Relaxed crystal structures

KLiHfS3 (Cmcm), relaxed in r2SCAN+rVV10:
{"group": "Cmcm", "cell": {"a": 3.758, "b": 13.691, "c": 9.894}, "sites": [["K", "4c", 0, 0.7385, 0.25], ["Li", "4c", 0, 0.4563, 0.25], ["Hf", "4a", 0, 0, 0], ["S", "8f", 0, 0.3766, 0.0449], ["S", "4c", 0, 0.0536, 0.25]]}

KZnScS3 (Cmcm), relaxed in r2SCAN+rVV10:
{"group": "Cmcm", "cell": {"a": 3.798, "b": 13.938, "c": 10.014}, "sites": [["K", "4c", 0, 0.7441, 0.25], ["Zn", "4c", 0, 0.462, 0.25], ["Sc", "4a", 0, 0, 0], ["S", "8f", 0, 0.3785, 0.0543], ["S", "4c", 0, 0.062, 0.25]]}

K2ZrS3 (C2/c), relaxed in r2SCAN+rVV10:
{"group": "C2/c", "cell": {"a": 11.921, "b": 8.358, "c": 6.852, "beta": 94.28}, "sites": [["K", "8f", 0.3389, 0.1637, 0.2847], ["Zr", "4e", 0, 0.0885, 0.25], ["S", "4e", 0, 0.368, 0.25], ["S", "8f", 0.1439, 0.0169, 0.0036]]}

K2TiOS2 (C2/c), relaxed in r2SCAN+rVV10:
{"group": "C2/c", "cell": {"a": 12.581, "b": 6.357, "c": 6.835, "beta": 103.76}, "sites": [["K", "8f", 0.3499, 0.064, 0.3733], ["Ti", "4e", 0, 0.0896, 0.25], ["O", "4e", 0, 0.3571, 0.25], ["S", "8f", 0.1318, 0.0556, 0.0253]]}

K2HfS2F2 (C2/m), relaxed in r2SCAN:
{"group": "C2/m", "cell": {"a": 12.778, "b": 3.704, "c": 7.301, "beta": 120.2}, "sites": [["K", "4i", 0.1741, 0, 0.6977], ["Hf", "2a", 0, 0, 0], ["F", "4i", 0.1739, 0, 0.0658], ["S", "4i", 0.4505, 0, 0.7271]]}

K2HfS2F2 (C2/m), relaxed in r2SCAN+rVV10:
{"group": "C2/m", "cell": {"a": 12.612, "b": 3.687, "c": 7.25, "beta": 120.08}, "sites": [["K", "4i", 0.1733, 0, 0.6962], ["Hf", "2a", 0, 0, 0], ["F", "4i", 0.1757, 0, 0.0657], ["S", "4i", 0.45, 0, 0.7253]]}

K2TiS2F2 (C2/m), relaxed in r2SCAN+rVV10:
{"group": "C2/m", "cell": {"a": 12.351, "b": 3.534, "c": 7.14, "beta": 119.22}, "sites": [["K", "4i", 0.1744, 0, 0.6972], ["Ti", "2a", 0, 0, 0], ["F", "4i", 0.1681, 0, 0.0596], ["S", "4i", 0.4522, 0, 0.734]]}

K2ZrS2F2 (C2/m), relaxed in r2SCAN+rVV10:
{"group": "C2/m", "cell": {"a": 12.643, "b": 3.723, "c": 7.259, "beta": 120.23}, "sites": [["K", "4i", 0.1736, 0, 0.6969], ["Zr", "2a", 0, 0, 0], ["F", "4i", 0.1769, 0, 0.067], ["S", "4i", 0.4498, 0, 0.7235]]}

K2HfS2F2 (Pbam), relaxed in r2SCAN+rVV10:
{"group": "Pbam", "cell": {"a": 7.134, "b": 11.585, "c": 3.64}, "sites": [["K", "4h", 0.1006, 0.306, 0.5], ["Hf", "2a", 0, 0, 0], ["F", "4g", 0.8996, 0.1669, 0], ["S", "4h", 0.2303, 0.0524, 0.5]]}

K2HfS2F2 (C2/c), relaxed in r2SCAN+rVV10:
{"group": "C2/c", "cell": {"a": 12.281, "b": 7.198, "c": 7.058, "beta": 98}, "sites": [["K", "8f", 0.1783, 0.6072, 0.1837], ["Hf", "4e", 0, 0.1072, 0.25], ["F", "8f", 0.1029, 0.3212, 0.3415], ["S", "8f", 0.1176, 0.1048, 0.9759]]}
